Relaxed structures from a DFT study of atomic N adsorbed on hydroxylated β-Ga2O3(010), with 5.8 terminal OH and 5.8 bridging OH per nm²

They can include metastable forms and reference structures, such as a clean host or a free molecule. Learned potentials proposed many of the starting structures, and made any amorphous part.

A slab (Ga48H32NO88, net moment 1 μB), relaxed in r2SCAN+rVV10 with the first 64 atoms held:
169
Lattice="11.595 0 0 -2.9132 11.8541 0 0 0 29" pbc="T T F"
H 0.086 2.013 5
H 5.877 2.017 5.003
H 3.481 5.823 5.08
H 9.279 5.826 5.08
H 0.776 6.104 5.14
H 6.575 6.106 5.142
H 3.143 9.469 5.338
H 8.938 9.467 5.337
O 2.661 6.245 5.365
O 8.458 6.245 5.366
O -0.102 5.953 5.536
O 5.697 5.956 5.538
O 2.764 10.25 5.752
O 8.56 10.249 5.751
O -0.211 1.915 5.909
O 5.583 1.913 5.912
H -0.789 7.461 6.334
H 5.008 7.463 6.335
H 4.661 0.448 6.402
H 10.461 0.448 6.402
H -1.98 11.414 6.382
H 3.818 11.414 6.382
H 4.384 3.201 6.571
H 10.173 3.206 6.567
Ga 0.117 4.928 7.009
Ga 5.914 4.929 7.009
Ga 2.827 6.977 6.999
Ga 8.624 6.977 7
O 1.466 0.061 7.066
O 7.263 0.061 7.067
O -1.32 7.886 7.054
O 4.476 7.888 7.054
O 1.3 11.826 7.138
O 7.098 11.827 7.137
O 1.547 3.789 7.156
O 7.344 3.789 7.156
O 4.306 3.982 7.152
O 10.102 3.982 7.155
O 1.374 8.075 7.207
O 7.172 8.075 7.207
Ga 1.709 9.922 7.244
Ga 7.506 9.922 7.244
Ga 1.116 1.959 7.26
Ga 6.912 1.959 7.261
Ga 2.921 4.041 8.534
Ga 8.717 4.042 8.535
Ga 4.236 1.048 8.644
Ga 10.034 1.049 8.644
O 2.686 2.036 8.598
O 8.483 2.036 8.598
O 0.06 5.902 8.586
O 5.857 5.903 8.587
O 2.857 5.961 8.554
O 8.654 5.961 8.554
Ga -0.029 7.827 8.558
Ga 5.768 7.827 8.558
O 0.17 9.835 8.603
O 5.967 9.835 8.604
Ga -1.381 10.825 8.586
Ga 4.416 10.825 8.587
O 2.834 9.941 8.747
O 8.632 9.941 8.747
O 0.025 1.931 8.768
O 5.823 1.93 8.769
O 4.149 3.988 10.049
O 9.953 3.982 10.042
O -1.288 7.888 10.039
O 1.546 3.855 10.125
O 7.341 3.86 10.119
Ga -0.031 4.842 10.069
Ga 5.761 4.85 10.078
Ga 2.905 7.003 10.075
Ga 8.699 7.011 10.069
O 4.52 7.868 10.081
O 1.335 8.015 10.138
O 4.284 0.044 10.188
O 10.069 0.034 10.18
Ga 1.337 1.869 10.212
Ga 7.129 1.874 10.206
O 7.125 8.008 10.153
Ga 1.553 9.989 10.216
Ga 7.341 9.977 10.21
O -1.404 11.809 10.155
O 4.392 11.812 10.157
Ga 8.787 4.057 11.548
O 2.772 2.053 11.635
O 8.578 2.058 11.622
Ga 2.974 4.045 11.562
O 0.056 5.909 11.567
O 5.837 5.877 11.611
O 2.833 5.974 11.601
O 8.619 5.975 11.589
Ga -0.122 7.823 11.566
Ga 5.675 7.799 11.638
O 0.097 9.808 11.648
Ga 4.352 1.072 11.725
Ga 10.156 1.071 11.709
O 0.173 1.927 11.721
O 5.954 1.965 11.718
O 5.884 9.779 11.669
O 8.505 9.919 11.742
Ga -1.48 10.806 11.707
Ga 4.323 10.802 11.706
O 2.716 9.921 11.757
O 4.261 3.955 13.008
O 10.091 4.001 12.991
O -1.417 7.86 13.013
O 1.614 3.892 13.138
O 7.471 3.901 13.111
Ga 5.868 4.786 13.083
Ga 0.077 4.895 13.084
Ga 2.796 6.969 13.147
Ga 8.592 6.97 13.136
O 7.263 0.007 13.216
O 10.096 0.052 13.228
Ga 1.407 1.894 13.235
Ga 7.227 1.913 13.19
O 4.434 7.801 13.175
O 7.007 7.907 13.23
O 1.245 7.965 13.164
Ga 1.442 9.976 13.235
Ga 7.262 9.958 13.223
O -1.43 11.827 13.25
O 4.285 0.057 13.259
Ga 3.16 3.995 14.525
Ga 9.003 3.993 14.502
Ga -0.31 7.864 14.529
O 0.029 1.965 14.634
O 5.867 2.037 14.637
O 2.775 2.158 14.604
O 8.571 2.16 14.608
O 2.75 5.857 14.629
O 0.062 5.96 14.597
O 0.056 9.709 14.592
O 5.909 5.657 14.718
O 8.645 5.887 14.668
Ga 5.502 7.483 14.701
O 8.602 9.861 14.705
N 5.868 9.985 14.653
Ga 10.013 1.03 14.795
Ga 4.243 1.095 14.814
O 2.732 9.929 14.775
Ga -1.379 10.829 14.809
Ga 4.271 11.005 14.859
H -0.024 2.739 15.223
H -0.38 5.475 15.332
H 6.396 1.882 15.441
H 5.329 5.113 15.368
H 3.267 6.364 15.369
H 9.173 6.387 15.355
H 8.082 10.122 15.487
H 2.142 10.293 15.475
O 6.01 9.056 15.617
O 10.313 4.035 15.863
O 4.321 4.094 15.996
O -1.354 7.528 16.025
O 4.254 7.157 16.093
O 4.386 0.052 16.286
O 10.194 0.056 16.304
O 7.177 0.134 16.373
H -1.733 8.304 16.446
H 3.975 7.974 16.516
O -1.268 11.538 16.455
H 0.822 0.116 16.716
H 3.958 4.588 16.738
H 0.584 11.8 16.673
H 6.3 0.079 16.786
H 10.003 3.996 16.772
H 6.432 11.831 16.762

A slab (Ga48H32NO88, net moment 1 μB), relaxed in r2SCAN+rVV10 with the first 64 atoms held:
169
Lattice="11.595 0 0 -2.9132 11.8541 0 0 0 29" pbc="T T F"
H 0.086 2.013 5
H 5.877 2.017 5.003
H 3.481 5.823 5.08
H 9.279 5.826 5.08
H 0.776 6.104 5.14
H 6.575 6.106 5.142
H 3.143 9.469 5.338
H 8.938 9.467 5.337
O 2.661 6.245 5.365
O 8.458 6.245 5.366
O -0.102 5.953 5.536
O 5.697 5.956 5.538
O 2.764 10.25 5.752
O 8.56 10.249 5.751
O -0.211 1.915 5.909
O 5.583 1.913 5.912
H -0.789 7.461 6.334
H 5.008 7.463 6.335
H 4.661 0.448 6.402
H 10.461 0.448 6.402
H -1.98 11.414 6.382
H 3.818 11.414 6.382
H 4.384 3.201 6.571
H 10.173 3.206 6.567
Ga 0.117 4.928 7.009
Ga 5.914 4.929 7.009
Ga 2.827 6.977 6.999
Ga 8.624 6.977 7
O 1.466 0.061 7.066
O 7.263 0.061 7.067
O -1.32 7.886 7.054
O 4.476 7.888 7.054
O 1.3 11.826 7.138
O 7.098 11.827 7.137
O 1.547 3.789 7.156
O 7.344 3.789 7.156
O 4.306 3.982 7.152
O 10.102 3.982 7.155
O 1.374 8.075 7.207
O 7.172 8.075 7.207
Ga 1.709 9.922 7.244
Ga 7.506 9.922 7.244
Ga 1.116 1.959 7.26
Ga 6.912 1.959 7.261
Ga 2.921 4.041 8.534
Ga 8.717 4.042 8.535
Ga 4.236 1.048 8.644
Ga 10.034 1.049 8.644
O 2.686 2.036 8.598
O 8.483 2.036 8.598
O 0.06 5.902 8.586
O 5.857 5.903 8.587
O 2.857 5.961 8.554
O 8.654 5.961 8.554
Ga -0.029 7.827 8.558
Ga 5.768 7.827 8.558
O 0.17 9.835 8.603
O 5.967 9.835 8.604
Ga -1.381 10.825 8.586
Ga 4.416 10.825 8.587
O 2.834 9.941 8.747
O 8.632 9.941 8.747
O 0.025 1.931 8.768
O 5.823 1.93 8.769
O 9.941 3.97 10.046
O -1.297 7.885 10.035
O 4.502 7.869 10.041
O 1.545 3.847 10.129
O 7.331 3.853 10.137
O 4.134 4.001 10.088
Ga -0.037 4.823 10.056
Ga 5.752 4.846 10.084
Ga 2.89 6.99 10.085
Ga 8.699 7.001 10.072
O 1.328 8.006 10.125
O 7.129 8.011 10.137
O -1.393 11.822 10.15
O 4.286 0.044 10.183
O 10.066 0.049 10.187
Ga 1.338 1.878 10.22
Ga 7.121 1.874 10.222
Ga 1.548 9.987 10.202
Ga 7.351 9.995 10.207
O 4.396 11.819 10.155
O 0.029 5.892 11.549
Ga 5.677 7.817 11.548
Ga 8.77 4.044 11.559
Ga 2.968 4.052 11.629
O 5.844 5.901 11.598
O 2.809 5.978 11.629
O 8.607 5.957 11.59
Ga -0.121 7.809 11.553
O 0.095 9.801 11.627
O 5.902 9.794 11.643
Ga 4.362 1.054 11.728
Ga 10.152 1.077 11.723
O 0.181 1.908 11.738
O 5.963 1.942 11.749
O 2.799 2.057 11.666
O 8.564 2.064 11.662
O 2.726 9.916 11.719
O 8.521 9.95 11.732
Ga -1.462 10.825 11.706
Ga 4.328 10.8 11.694
O 10.067 3.999 12.995
Ga 0.081 4.851 13.048
O -1.407 7.854 13.012
O 4.406 7.86 13.035
O 1.614 3.868 13.118
O 4.222 4.135 13.134
Ga 5.863 4.915 13.14
Ga 8.628 6.941 13.139
O 1.239 7.947 13.107
O 10.078 0.046 13.244
O 7.41 3.92 13.204
Ga 2.809 6.975 13.175
O 7.081 7.948 13.15
Ga 1.45 9.931 13.195
Ga 7.284 9.984 13.214
O 1.375 11.844 13.226
O 4.383 11.818 13.243
Ga 1.438 1.899 13.258
Ga 7.212 1.895 13.259
O -1.417 11.826 13.264
Ga 9.01 3.992 14.527
O 0.126 5.948 14.538
Ga -0.268 7.838 14.511
Ga 5.599 7.884 14.462
O 2.844 2.085 14.643
O 8.594 2.156 14.632
O 0.068 9.683 14.576
O 5.883 9.713 14.567
O 5.869 1.868 14.651
O 0.061 1.959 14.662
Ga 3.274 3.884 14.74
O 8.654 5.89 14.69
O 5.872 6.024 14.661
O 2.774 9.832 14.684
O 8.558 9.902 14.733
Ga 4.264 0.933 14.816
Ga 10.038 1.036 14.813
Ga -1.375 10.79 14.803
Ga 4.401 10.79 14.768
O 2.833 6.525 15.004
H 5.779 2.667 15.233
H -0.014 2.754 15.225
H -0.229 5.461 15.315
H 5.497 5.452 15.383
H 9.212 6.392 15.359
H 2.241 10.213 15.422
H 8.026 10.331 15.448
N 2.551 5.364 15.704
O 10.356 4.027 15.85
O 4.896 3.914 15.852
H 3.739 7.402 15.919
O -1.318 7.496 16.004
O 4.607 7.854 16.202
O 1.572 11.754 16.281
O 7.304 11.835 16.267
O -1.194 11.488 16.45
H -1.664 8.273 16.451
O 4.531 11.284 16.497
H 4.415 8.727 16.576
H 6.427 11.652 16.649
H 0.928 0.107 16.735
H 0.696 11.603 16.679
H 4.684 3.959 16.789
H 10.086 4.035 16.771
H 3.716 11.709 16.796

A slab (Ga48H32NO88, net moment 1 μB), relaxed in r2SCAN+rVV10 with the first 64 atoms held:
169
Lattice="11.595 0 0 -2.9132 11.8541 0 0 0 29" pbc="T T F"
H 0.086 2.013 5
H 5.877 2.017 5.003
H 3.481 5.823 5.08
H 9.279 5.826 5.08
H 0.776 6.104 5.14
H 6.575 6.106 5.142
H 3.143 9.469 5.338
H 8.938 9.467 5.337
O 2.661 6.245 5.365
O 8.458 6.245 5.366
O -0.102 5.953 5.536
O 5.697 5.956 5.538
O 2.764 10.25 5.752
O 8.56 10.249 5.751
O -0.211 1.915 5.909
O 5.583 1.913 5.912
H -0.789 7.461 6.334
H 5.008 7.463 6.335
H 4.661 0.448 6.402
H 10.461 0.448 6.402
H -1.98 11.414 6.382
H 3.818 11.414 6.382
H 4.384 3.201 6.571
H 10.173 3.206 6.567
Ga 0.117 4.928 7.009
Ga 5.914 4.929 7.009
Ga 2.827 6.977 6.999
Ga 8.624 6.977 7
O 1.466 0.061 7.066
O 7.263 0.061 7.067
O -1.32 7.886 7.054
O 4.476 7.888 7.054
O 1.3 11.826 7.138
O 7.098 11.827 7.137
O 1.547 3.789 7.156
O 7.344 3.789 7.156
O 4.306 3.982 7.152
O 10.102 3.982 7.155
O 1.374 8.075 7.207
O 7.172 8.075 7.207
Ga 1.709 9.922 7.244
Ga 7.506 9.922 7.244
Ga 1.116 1.959 7.26
Ga 6.912 1.959 7.261
Ga 2.921 4.041 8.534
Ga 8.717 4.042 8.535
Ga 4.236 1.048 8.644
Ga 10.034 1.049 8.644
O 2.686 2.036 8.598
O 8.483 2.036 8.598
O 0.06 5.902 8.586
O 5.857 5.903 8.587
O 2.857 5.961 8.554
O 8.654 5.961 8.554
Ga -0.029 7.827 8.558
Ga 5.768 7.827 8.558
O 0.17 9.835 8.603
O 5.967 9.835 8.604
Ga -1.381 10.825 8.586
Ga 4.416 10.825 8.587
O 2.834 9.941 8.747
O 8.632 9.941 8.747
O 0.025 1.931 8.768
O 5.823 1.93 8.769
O 9.942 3.967 10.045
O -1.301 7.893 10.031
O 4.509 7.885 10.036
O 1.54 3.841 10.12
O 7.328 3.838 10.14
O 4.137 3.975 10.065
Ga -0.038 4.825 10.056
Ga 5.75 4.831 10.064
Ga 2.898 7.013 10.066
Ga 8.698 6.999 10.074
O 1.328 8.022 10.129
O 7.133 8.014 10.133
O 10.068 0.046 10.184
O 4.281 0.064 10.211
Ga 1.336 1.868 10.214
Ga 7.115 1.865 10.231
Ga 1.546 10.004 10.203
Ga 7.352 9.994 10.207
O -1.394 11.816 10.16
O 4.393 11.814 10.161
O 0.024 5.913 11.535
Ga -0.131 7.822 11.548
Ga 8.777 4.032 11.56
Ga 2.958 4.054 11.586
O 5.849 5.894 11.56
O 8.612 5.948 11.589
O 2.83 5.981 11.588
Ga 5.689 7.815 11.552
O 0.095 9.81 11.644
O 5.9 9.802 11.64
Ga 10.137 1.053 11.731
O 0.161 1.906 11.727
O 2.776 2.051 11.685
O 8.563 2.05 11.666
O 2.717 9.931 11.726
O 8.524 9.953 11.73
Ga -1.467 10.838 11.733
Ga 4.329 10.806 11.712
Ga 4.346 1.059 11.785
O 5.966 1.91 11.775
O 4.271 4.04 13.048
O 10.079 4.009 12.997
O -1.403 7.84 13.016
O 4.42 7.851 13.014
O 1.617 3.962 13.069
Ga 0.065 4.914 13.056
Ga 5.886 4.886 13.076
Ga 8.615 6.944 13.135
Ga 2.822 6.992 13.12
O 1.24 7.923 13.123
O 7.071 7.937 13.124
O 10.052 0.019 13.247
Ga 1.357 1.926 13.238
O 7.428 3.89 13.185
Ga 1.454 9.912 13.197
Ga 7.28 9.949 13.211
Ga 7.208 1.881 13.283
O -1.422 11.837 13.305
O 1.368 11.849 13.312
O 4.35 11.802 13.285
Ga 9.008 3.978 14.518
Ga -0.287 7.839 14.526
Ga 5.557 7.838 14.51
O -0.04 1.972 14.635
O 8.575 2.147 14.644
Ga 3.254 4.18 14.607
O 0.123 5.944 14.599
O 5.957 5.965 14.581
O 0.088 9.68 14.569
O 2.825 9.748 14.645
O 5.911 9.67 14.578
O 5.822 1.913 14.7
N 2.56 2.414 14.747
O 8.676 5.883 14.678
O 2.892 6.021 14.729
O 8.577 9.864 14.691
Ga 9.989 0.984 14.832
Ga 4.44 10.719 14.792
Ga -1.368 10.779 14.835
Ga 4.516 0.648 15.012
H 5.607 2.743 15.193
H -0.123 2.762 15.206
H -0.333 5.46 15.327
H 5.567 5.468 15.343
H 9.198 6.387 15.366
H 3.464 6.549 15.387
H 2.315 10.012 15.45
H 8.047 10.232 15.434
O 3.051 1.598 15.661
O 4.708 4.099 15.846
O 10.332 4.044 15.867
O -1.321 7.528 16.029
O 4.532 7.521 16.037
O 7.326 11.802 16.285
O 1.79 11.381 16.428
O 4.589 11.415 16.443
H -1.637 8.322 16.472
H 4.218 8.3 16.504
O -1.236 11.143 16.591
H 6.459 11.608 16.683
H 4.472 3.909 16.757
H 10.04 3.985 16.781
H 0.9 11.274 16.807
H 3.729 11.602 16.841
H -1.99 11.653 16.909

A slab (Ga48H32NO88, net moment 1 μB), relaxed in r2SCAN+rVV10 with the first 64 atoms held:
169
Lattice="11.595 0 0 -2.9132 11.8541 0 0 0 29" pbc="T T F"
H 0.086 2.013 5
H 5.877 2.017 5.003
H 3.481 5.823 5.08
H 9.279 5.826 5.08
H 0.776 6.104 5.14
H 6.575 6.106 5.142
H 3.143 9.469 5.338
H 8.938 9.467 5.337
O 2.661 6.245 5.365
O 8.458 6.245 5.366
O -0.102 5.953 5.536
O 5.697 5.956 5.538
O 2.764 10.25 5.752
O 8.56 10.249 5.751
O -0.211 1.915 5.909
O 5.583 1.913 5.912
H -0.789 7.461 6.334
H 5.008 7.463 6.335
H 4.661 0.448 6.402
H 10.461 0.448 6.402
H -1.98 11.414 6.382
H 3.818 11.414 6.382
H 4.384 3.201 6.571
H 10.173 3.206 6.567
Ga 0.117 4.928 7.009
Ga 5.914 4.929 7.009
Ga 2.827 6.977 6.999
Ga 8.624 6.977 7
O 1.466 0.061 7.066
O 7.263 0.061 7.067
O -1.32 7.886 7.054
O 4.476 7.888 7.054
O 1.3 11.826 7.138
O 7.098 11.827 7.137
O 1.547 3.789 7.156
O 7.344 3.789 7.156
O 4.306 3.982 7.152
O 10.102 3.982 7.155
O 1.374 8.075 7.207
O 7.172 8.075 7.207
Ga 1.709 9.922 7.244
Ga 7.506 9.922 7.244
Ga 1.116 1.959 7.26
Ga 6.912 1.959 7.261
Ga 2.921 4.041 8.534
Ga 8.717 4.042 8.535
Ga 4.236 1.048 8.644
Ga 10.034 1.049 8.644
O 2.686 2.036 8.598
O 8.483 2.036 8.598
O 0.06 5.902 8.586
O 5.857 5.903 8.587
O 2.857 5.961 8.554
O 8.654 5.961 8.554
Ga -0.029 7.827 8.558
Ga 5.768 7.827 8.558
O 0.17 9.835 8.603
O 5.967 9.835 8.604
Ga -1.381 10.825 8.586
Ga 4.416 10.825 8.587
O 2.834 9.941 8.747
O 8.632 9.941 8.747
O 0.025 1.931 8.768
O 5.823 1.93 8.769
O 9.944 3.977 10.048
O -1.292 7.88 10.04
O 4.502 7.873 10.044
O 1.544 3.849 10.127
O 7.334 3.853 10.134
O 4.144 3.99 10.06
Ga -0.036 4.83 10.061
Ga 5.757 4.846 10.077
Ga 2.896 6.989 10.089
Ga 8.696 7.004 10.072
O 1.331 8.008 10.137
O 7.127 8.012 10.139
O 4.28 0.044 10.185
O 10.068 0.047 10.185
Ga 1.336 1.87 10.215
Ga 7.123 1.873 10.22
Ga 1.552 9.988 10.209
Ga 7.346 9.992 10.207
O -1.398 11.813 10.154
O 4.397 11.818 10.155
Ga 2.973 4.045 11.581
Ga 8.774 4.048 11.56
O 0.049 5.895 11.56
O 5.842 5.906 11.585
O 2.825 5.97 11.627
O 8.608 5.962 11.591
Ga -0.117 7.808 11.56
Ga 5.667 7.821 11.565
O 0.096 9.791 11.643
O 5.894 9.798 11.638
Ga 4.356 1.059 11.729
Ga 10.146 1.078 11.719
O 0.171 1.92 11.728
O 5.965 1.932 11.742
O 2.782 2.051 11.651
O 8.566 2.07 11.659
O 2.716 9.933 11.735
O 8.514 9.937 11.735
Ga -1.468 10.81 11.706
Ga 4.324 10.811 11.704
O 4.276 4.017 13.031
O 10.076 4.015 13.001
O -1.401 7.833 13.02
O 4.396 7.864 13.049
O 1.623 3.869 13.127
Ga 0.088 4.87 13.068
Ga 5.863 4.903 13.11
Ga 8.611 6.95 13.14
O 4.269 0.014 13.242
O 10.074 0.05 13.238
Ga 1.408 1.886 13.243
O 7.419 3.92 13.188
Ga 2.822 6.95 13.197
O 1.257 7.94 13.161
O 7.06 7.945 13.168
Ga 1.449 9.945 13.217
Ga 7.264 9.983 13.213
O 4.364 11.835 13.248
Ga 7.201 1.904 13.258
O -1.434 11.82 13.258
Ga 9.004 3.995 14.52
Ga -0.276 7.841 14.524
Ga 5.566 7.894 14.513
O 5.87 9.746 14.54
O 5.829 1.924 14.646
O 0.027 1.968 14.638
O 2.787 2.114 14.636
O 8.578 2.164 14.634
Ga 3.232 3.913 14.576
O 0.143 5.938 14.59
O 5.831 5.982 14.63
O 0.051 9.689 14.58
O 8.639 5.891 14.689
O 2.754 9.867 14.706
O 8.547 9.893 14.731
Ga 4.224 0.978 14.822
Ga 10.013 1.029 14.81
N 2.828 5.807 14.79
Ga -1.394 10.794 14.806
Ga 4.391 10.802 14.779
H -0.031 2.749 15.219
H 5.756 2.697 15.245
H -0.3 5.455 15.327
H 5.424 5.452 15.358
H 9.188 6.394 15.362
H 2.226 10.248 15.446
H 8.012 10.312 15.447
O 4.643 3.943 15.871
O 10.34 4.045 15.858
O 2.832 6.285 16.032
O -1.329 7.496 16.013
H 3.527 7.116 16.103
O 4.674 7.847 16.165
O 1.538 11.804 16.287
O 7.311 11.85 16.275
H -1.685 8.276 16.448
O -1.229 11.515 16.443
O 4.545 11.406 16.469
H 4.583 8.71 16.585
H 0.869 0.091 16.728
H 0.664 11.649 16.688
H 6.435 11.677 16.663
H 10.051 4.043 16.774
H 4.357 4.05 16.783
H 3.723 11.813 16.774
